Relaxed structures: P21/m V2O5(001) on Fm-3m HfO2(111)

1 cell of V2O5(001) on 2 of HfO2(111), with [010] along [10-1]; the film is strained by +0.4% and −1.2% in the plane and +1.4% along its normal. The learned potential PET-MAD placed the film on the substrate, for up to three pairs of terminations. DFT then relaxed up to 6 Å on each side of the interface, with the rest of the substrate held and the rest of the film rigid, and the same atoms of each slab alone.

The interface (14 Hf, 58 O and 12 V atoms), relaxed in r2SCAN+rVV10:
84
Lattice="3.5624 0 0 0 6.1702 0 0 0 56" pbc="T T F"
O 0.002 2.056 7.138
O 1.783 5.141 7.138
Hf 1.778 3.079 7.936
Hf 3.559 6.164 7.936
O 1.782 1.027 8.669
O 0.001 4.112 8.669
O 1.781 3.083 10.07
O 0 6.168 10.07
Hf 1.775 1.026 10.812
Hf 3.556 4.111 10.812
O 3.562 2.055 11.54
O 1.781 5.14 11.54
O 1.781 1.028 13.007
O 0 4.114 13.007
Hf 0 2.057 13.734
Hf 1.781 5.142 13.734
O 0 0 14.462
O 1.781 3.085 14.462
O 0 2.057 15.916
O 1.781 5.142 15.916
Hf 0 0 16.643
Hf 1.781 3.085 16.643
O 1.781 1.028 17.37
O 0 4.114 17.37
O 0 0 18.825
O 1.781 3.085 18.825
Hf 1.781 1.028 19.552
Hf 0 4.114 19.552
O 0 2.057 20.279
O 1.781 5.142 20.279
O 0 4.058 21.706
O 1.781 1.098 21.786
Hf 0 2.078 22.469
Hf 1.781 5.159 22.498
O 0 6.081 23.157
O 1.782 3.194 23.286
O 0.001 1.95 24.548
O 1.781 5.316 24.737
Hf 0 0.061 25.418
Hf 1.782 3.101 25.379
O 0 4.003 26.066
O 1.782 1.229 26.227
O 0.002 6.097 27.712
O 0.004 2.183 29.077
V 0.002 0.355 29.241
O 1.786 0.331 29.815
O 0.005 4.657 29.99
V 0.005 3.125 30.533
O 1.786 2.818 30.979
O 0.005 1.008 31.404
V 1.786 0.71 31.886
O 1.786 5.344 32.431
O 0.005 3.503 32.612
V 1.786 3.511 33.21
O 1.786 1.656 33.31
O 0.004 0.043 34.713
O 1.786 3.856 34.732
O 0.004 2.177 36.164
V 0.004 0.354 36.257
O 1.785 0.311 36.871
O 0.004 4.628 36.964
V 0.003 3.149 37.604
O 1.786 2.876 38.056
O 0.004 0.993 38.476
V 1.786 0.714 38.932
O 1.786 5.408 39.573
O 0.005 3.552 39.665
V 1.787 3.508 40.279
O 1.787 1.685 40.372
O 0.004 0.007 41.805
O 1.786 3.819 41.824
V 0.003 0.313 43.338
O 0.004 2.14 43.257
O 1.78 0.287 43.935
O 3.56 4.625 44.128
V 3.56 3.102 44.686
O 1.782 2.794 45.126
O 3.56 0.967 45.588
V 1.776 0.672 46.04
O 1.776 5.314 46.583
O 0.005 3.474 46.761
V 1.8 3.457 47.368
O 1.78 1.61 47.484
O 1.809 3.863 48.869

The strained slab of P21/m V2O5(001) alone (30 O and 12 V atoms), relaxed in r2SCAN+rVV10:
42
Lattice="3.5624 0 0 0 6.1702 0 0 0 34.56" pbc="T T F"
O 0.009 6.07 6.699
O 0.008 2.17 8.079
V 0.009 0.314 8.2
O 1.789 0.309 8.797
O 0.008 4.636 8.99
V 0.008 3.099 9.526
O 1.789 2.799 9.985
O 0.008 0.997 10.42
V 1.789 0.687 10.879
O 1.789 5.325 11.426
O 0.008 3.486 11.618
V 1.79 3.477 12.212
O 1.789 1.631 12.316
O 0.009 0.012 13.716
O 1.791 3.825 13.735
O 0.008 2.146 15.168
V 0.008 0.323 15.261
O 1.789 0.281 15.875
O 0.009 4.596 15.968
V 0.007 3.118 16.607
O 1.79 2.845 17.06
O 0.009 0.962 17.48
V 1.791 0.683 17.935
O 1.79 5.377 18.576
O 0.01 3.521 18.669
V 1.791 3.477 19.283
O 1.791 1.654 19.376
O 1.791 3.788 20.827
O 0.009 6.146 20.809
V 0.007 0.282 22.342
O 0.008 2.109 22.26
O 1.785 0.256 22.938
O 0.002 4.594 23.131
V 0.002 3.071 23.689
O 1.786 2.763 24.129
O 0.002 0.936 24.591
V 1.781 0.641 25.043
O 1.781 5.283 25.587
O 0.009 3.443 25.765
V 1.804 3.425 26.371
O 1.784 1.579 26.487
O 1.813 3.832 27.873
